Relaxed structures: F-43m YNiSb(110) on Fm-3m HfO2(110)

2 cells of YNiSb(110) on 3 of HfO2(110), with [001] along [1-1-2]; the film is strained by −2.2% and −2.2% in the plane and +1.6% along its normal. The learned potential PET-MAD placed the film on the substrate, for up to three pairs of terminations. DFT then relaxed up to 6 Å on each side of the interface, with the rest of the substrate held and the rest of the film rigid, and the same atoms of each slab alone.

The interface (33 Hf, 20 Ni, 66 O, 20 Sb and 20 Y atoms), relaxed in r2SCAN+rVV10:
159
Lattice="3.5624 5.0379 0 -7.1247 5.0379 0 0 0 56" pbc="T T F"
O -5.343 3.824 7.469
O -1.781 3.824 7.469
O 1.782 3.824 7.469
O -5.343 6.25 7.472
O -1.781 6.25 7.472
O 1.782 6.25 7.472
Hf -3.561 5.034 7.727
Hf 0.001 5.034 7.727
Hf -3.561 10.072 7.727
Hf -1.779 2.517 9.124
Hf -5.342 7.554 9.124
Hf -1.779 7.554 9.124
O 0.001 1.262 9.297
O -3.56 3.763 9.296
O 0.002 3.763 9.296
O -3.561 6.3 9.297
O 0.001 6.3 9.297
O -3.56 8.801 9.296
Hf -0.001 0 11.148
O -1.78 1.262 11.077
O -5.343 3.783 11.076
O -1.781 3.783 11.076
O 1.782 3.783 11.076
Hf -3.563 5.038 11.148
Hf -0.001 5.038 11.148
O -5.343 6.3 11.077
O -1.78 6.3 11.077
O 0 1.26 12.862
Hf -1.781 2.519 12.862
Hf 1.781 2.519 12.862
O -3.562 3.778 12.862
O 0 3.779 12.862
O -3.562 6.297 12.862
O 0 6.297 12.862
Hf -1.781 7.557 12.862
O -3.562 8.816 12.862
Hf 0 0 14.643
O -1.781 1.259 14.643
O -5.344 3.778 14.643
O -1.781 3.778 14.643
O 1.781 3.779 14.643
Hf -3.562 5.038 14.643
Hf 0 5.038 14.643
O -5.343 6.297 14.643
O -1.781 6.297 14.643
O 0 1.26 16.424
Hf -1.781 2.519 16.424
Hf 1.781 2.519 16.424
O -3.562 3.778 16.424
O 0 3.779 16.424
O -3.562 6.297 16.424
O 0 6.297 16.424
Hf -1.781 7.557 16.424
O -3.562 8.816 16.424
Hf 0 0 18.206
O -1.781 1.259 18.206
O -5.344 3.778 18.206
O -1.781 3.778 18.206
O 1.781 3.779 18.206
Hf -3.562 5.038 18.206
Hf 0 5.038 18.206
O -5.343 6.297 18.206
O -1.781 6.297 18.206
O 0 1.26 19.987
Hf -1.781 2.519 19.987
Hf 1.781 2.519 19.987
O -3.562 3.778 19.987
O 0 3.779 19.987
O -3.562 6.297 19.987
O 0 6.297 19.987
Hf -1.781 7.557 19.987
O -3.562 8.816 19.987
O 1.828 3.647 21.726
Hf -3.48 5.052 21.737
O -1.719 6.106 21.68
Hf 0.019 4.997 21.819
Hf 3.526 5.002 21.776
O -5.346 6.152 21.796
O 1.732 6.151 21.776
O -1.947 8.65 21.811
O -1.691 3.6 21.885
O -3.642 3.909 23.438
O -3.457 6.42 23.413
O -0.062 1.396 23.514
Hf -5.342 7.491 23.464
Hf -1.839 2.46 23.646
O 0.295 3.908 23.734
O -0.064 6.442 23.651
Hf -1.788 7.691 23.691
O -3.703 8.927 23.784
O -1.887 3.786 25.17
Hf -3.553 5.145 25.156
O -5.245 6.424 25.213
O -5.173 3.857 25.373
Hf -0.292 5.115 25.419
Hf -6.927 5.208 25.37
O -1.894 6.414 25.424
O 1.742 5.733 25.486
O -3.667 9.098 26.938
Y -1.802 7.818 27.469
Sb 0.112 2.726 27.935
Y 1.845 5.299 27.939
Ni -0.818 5.166 28.017
Sb -3.471 5.254 28.149
Ni -4.453 7.653 28.161
Ni -4.479 3.87 30.201
Sb -0.036 6.467 30.186
Ni -0.925 1.35 30.317
Y -1.741 3.882 30.272
Y -5.372 6.433 30.289
Sb -3.534 8.918 30.275
Ni -0.915 5.139 32.544
Sb -3.566 5.154 32.525
Y 1.766 5.169 32.507
Ni -4.452 7.673 32.545
Y -1.765 7.682 32.511
Sb -0.006 2.636 32.554
Ni -0.905 1.368 34.794
Ni -4.467 3.887 34.794
Y -1.783 3.905 34.794
Y -5.345 6.423 34.794
Sb -0.009 6.408 34.793
Sb -3.571 8.927 34.793
Sb -0.009 2.63 37.061
Sb -3.571 5.149 37.061
Ni -0.905 5.146 37.062
Y 1.78 5.164 37.062
Ni -4.467 7.665 37.062
Y -1.783 7.683 37.062
Ni -0.905 1.368 39.331
Ni -4.467 3.887 39.331
Y -1.783 3.905 39.33
Y -5.345 6.423 39.33
Sb -0.009 6.408 39.33
Sb -3.571 8.927 39.33
Sb -0.009 2.63 41.598
Sb -3.571 5.149 41.598
Ni -0.905 5.146 41.599
Y 1.78 5.164 41.598
Ni -4.467 7.665 41.599
Y -1.783 7.683 41.598
Ni -0.905 1.368 43.867
Ni -4.467 3.887 43.867
Y -1.783 3.905 43.866
Y -5.345 6.423 43.866
Sb -0.009 6.408 43.866
Sb -3.571 8.927 43.866
Sb -0.003 2.641 46.144
Ni -0.917 5.126 46.129
Sb -3.566 5.16 46.144
Y 1.778 5.16 46.121
Ni -4.48 7.645 46.129
Y -1.784 7.679 46.121
Ni -0.939 1.316 48.215
Ni -4.501 3.835 48.215
Y -1.758 3.94 48.419
Y -5.321 6.459 48.419
Sb 0.022 6.452 48.473
Sb -3.541 8.971 48.473

The strained slab of F-43m YNiSb(110) alone (20 Ni, 20 Sb and 20 Y atoms), relaxed in r2SCAN+rVV10:
60
Lattice="3.5624 5.0379 0 -7.1247 5.0379 0 0 0 33.6" pbc="T T F"
Sb 0.029 2.706 6.499
Sb -3.533 5.225 6.499
Y 1.813 5.229 6.592
Y -1.749 7.748 6.592
Ni -0.897 5.174 6.805
Ni -4.46 7.693 6.805
Sb 0.026 6.48 8.842
Sb -3.536 8.999 8.842
Ni -0.915 1.371 8.866
Ni -4.477 3.89 8.866
Y -1.757 3.959 8.858
Y -5.319 6.478 8.858
Sb 0.01 2.68 11.129
Sb -3.552 5.199 11.129
Ni -0.881 5.198 11.139
Y 1.799 5.208 11.122
Ni -4.443 7.717 11.139
Y -1.763 7.728 11.122
Ni -0.882 1.42 13.392
Ni -4.444 3.939 13.392
Y -1.76 3.957 13.391
Y -5.322 6.476 13.391
Sb 0.014 6.46 13.391
Sb -3.549 8.979 13.391
Sb 0.014 2.682 15.659
Sb -3.549 5.201 15.659
Ni -0.882 5.199 15.66
Y 1.802 5.216 15.659
Ni -4.444 7.718 15.66
Y -1.76 7.735 15.659
Ni -0.882 1.42 17.928
Ni -4.444 3.939 17.928
Y -1.76 3.957 17.928
Y -5.322 6.476 17.928
Sb 0.014 6.46 17.927
Sb -3.549 8.979 17.927
Sb 0.014 2.682 20.195
Sb -3.549 5.201 20.195
Ni -0.882 5.199 20.197
Y 1.802 5.216 20.196
Ni -4.444 7.718 20.197
Y -1.76 7.735 20.196
Ni -0.882 1.42 22.465
Ni -4.444 3.939 22.465
Y -1.76 3.957 22.464
Y -5.322 6.476 22.464
Sb 0.014 6.46 22.464
Sb -3.549 8.979 22.464
Sb 0.019 2.693 24.741
Sb -3.543 5.212 24.741
Ni -0.895 5.178 24.727
Y 1.801 5.212 24.718
Ni -4.457 7.697 24.727
Y -1.762 7.731 24.718
Ni -0.916 1.368 26.813
Ni -4.478 3.887 26.813
Y -1.736 3.992 27.017
Y -5.298 6.511 27.017
Sb 0.044 6.504 27.07
Sb -3.518 9.023 27.07
